Relaxed point defects in MoN2 (P-6m2)

Each is one defect in a periodic cell, named by the atoms that it adds and removes. Nearby atoms may have rearranged, and its site needn't be the most stable one. Unless it was free, the lattice is the bulk crystal's, which may come from another functional.

One interstitial Be atom (BeMo27N54), relaxed in r2SCAN with the lattice free:
82
Lattice="4.367 7.564 0 4.367 -7.564 0 0 0 -11.6691" pbc="T T T"
Mo 4.366 -2.528 -11.666
Mo 5.824 -0.004 -11.666
Mo 2.914 5.036 -11.666
N 4.379 -5.895 -10.436
N 2.908 -3.37 -10.417
N 5.824 -3.358 -10.418
N 4.376 -0.851 -10.418
N 7.271 -0.851 -10.418
N 1.458 -0.833 -10.436
N 2.901 1.669 -10.436
N 5.824 1.68 -10.417
N 4.372 4.194 -10.417
Be 1.456 0.835 -9.721
N 4.379 -5.895 -9.007
N 2.908 -3.37 -9.026
N 5.824 -3.358 -9.025
N 4.376 -0.851 -9.025
N 7.271 -0.851 -9.025
N 1.456 -0.834 -9.008
N 2.901 1.669 -9.007
N 5.823 1.68 -9.026
N 4.372 4.194 -9.026
Mo 4.366 -2.528 -7.777
Mo 5.823 -0.004 -7.777
Mo 4.37 2.517 -7.768
Mo 7.277 2.517 -7.768
Mo 2.914 5.036 -7.777
Mo 5.823 5.035 -7.768
Mo 5.823 -5.022 -7.739
Mo 2.935 -0.019 -7.739
Mo 8.712 -0.019 -7.74
N 4.362 -5.886 -6.509
N 2.904 -3.372 -6.525
N 5.824 -3.357 -6.517
N 1.456 -0.852 -6.509
N 4.377 -0.852 -6.517
N 7.27 -0.852 -6.517
N 2.918 1.678 -6.509
N 5.823 1.685 -6.525
N 4.376 4.192 -6.525
N 4.364 -5.887 -5.126
N 2.91 -3.369 -5.135
N 5.824 -3.363 -5.13
N 1.457 -0.851 -5.126
N 4.371 -0.848 -5.13
N 7.276 -0.848 -5.13
N 2.916 1.677 -5.126
N 5.824 1.678 -5.135
N 4.37 4.195 -5.135
Mo 4.367 -2.528 -3.887
Mo 2.913 -0.006 -3.887
Mo 5.824 -0.005 -3.887
Mo 1.457 2.517 -3.887
Mo 4.371 2.517 -3.887
Mo 7.276 2.517 -3.887
Mo 2.913 5.036 -3.887
Mo 5.824 5.034 -3.887
Mo 4.367 7.558 -3.887
N 4.364 -5.887 -2.647
N 2.91 -3.369 -2.638
N 5.824 -3.363 -2.644
N 1.456 -0.851 -2.647
N 4.371 -0.848 -2.644
N 7.276 -0.848 -2.644
N 2.916 1.677 -2.647
N 5.824 1.678 -2.638
N 4.37 4.195 -2.638
N 4.363 -5.886 -1.264
N 5.824 -3.357 -1.257
N 1.456 -0.852 -1.264
N 4.377 -0.851 -1.256
N 7.27 -0.851 -1.257
N 2.918 1.678 -1.264
N 2.904 -3.372 -1.249
N 5.824 1.685 -1.249
N 4.376 4.192 -1.249
Mo 5.824 -5.022 -0.034
Mo 2.935 -0.019 -0.034
Mo 8.712 -0.019 -0.035
Mo 4.37 2.517 -0.005
Mo 7.277 2.517 -0.006
Mo 5.824 5.035 -0.006
